Relaxed crystal structures

Ba2HgGe2 (Cmmm), relaxed in r2SCAN:
{"group": "Cmmm", "cell": {"a": 4.079, "b": 17.442, "c": 4.562}, "sites": [["Ba", "4i", 0, 0.129, 0], ["Hg", "2c", 0.5, 0, 0.5], ["Ge", "4j", 0, 0.2914, 0.5]]}

Ba2MgGe2 (P4/mbm), relaxed in r2SCAN:
{"group": "P4/mbm", "cell": {"a": 7.763, "c": 5.18}, "sites": [["Ba", "4h", 0.1735, 0.6735, 0.5], ["Mg", "2a", 0, 0, 0], ["Ge", "4g", 0.3837, 0.8837, 0]]}

Ba2CaHg2 (I4/mmm), relaxed in r2SCAN:
{"group": "I4/mmm", "cell": {"a": 4.021, "c": 23.152}, "sites": [["Ca", "2a", 0, 0, 0], ["Hg", "4e", 0, 0, 0.4248], ["Ba", "4e", 0, 0, 0.1643]]}

Ba2Hg2As (R-3m), relaxed in r2SCAN:
{"group": "R-3m", "cell": {"a": 5.096, "c": 22.941}, "sites": [["As", "3a", 0, 0, 0], ["Ba", "6c", 0, 0, 0.402], ["Hg", "6c", 0, 0, 0.162]]}

Ba2Ca2As (C2/m), relaxed in r2SCAN:
{"group": "C2/m", "cell": {"a": 26.864, "b": 4.485, "c": 7.723, "beta": 93.31}, "sites": [["Ba", "4i", 0.055, 0, 0.2412], ["Ba", "4i", 0.4048, 0, 0.259], ["Ca", "4i", 0.1945, 0, 0.5192], ["Ca", "4i", 0.294, 0, 0.886], ["As", "4i", 0.2708, 0, 0.255]]}

Ba2Sr2Hg (I4/mmm), relaxed in r2SCAN:
{"group": "I4/mmm", "cell": {"a": 4.243, "c": 27.839}, "sites": [["Hg", "2a", 0, 0, 0], ["Sr", "4e", 0, 0, 0.1935], ["Ba", "4e", 0, 0, 0.43]]}

Ba2Sr2Tl (I4/mmm), relaxed in r2SCAN:
{"group": "I4/mmm", "cell": {"a": 4.317, "c": 27.724}, "sites": [["Tl", "2a", 0, 0, 0], ["Sr", "4e", 0, 0, 0.1948], ["Ba", "4e", 0, 0, 0.4285]]}

Ba2Sr2Tl (I4/mmm), relaxed in PBEsol:
{"group": "I4/mmm", "cell": {"a": 4.209, "c": 26.889}, "sites": [["Tl", "2a", 0, 0, 0], ["Sr", "4e", 0, 0, 0.1948], ["Ba", "4e", 0, 0, 0.4263]]}

Ba2Sr2Hg (I4/mmm), relaxed in PBEsol:
{"group": "I4/mmm", "cell": {"a": 4.16, "c": 26.792}, "sites": [["Hg", "2a", 0, 0, 0], ["Sr", "4e", 0, 0, 0.1935], ["Ba", "4e", 0, 0, 0.4284]]}

Ba2Ca2Hg (I4/mmm), relaxed in r2SCAN:
{"group": "I4/mmm", "cell": {"a": 4.183, "c": 25.545}, "sites": [["Hg", "2a", 0, 0, 0], ["Ca", "4e", 0, 0, 0.2001], ["Ba", "4e", 0, 0, 0.423]]}
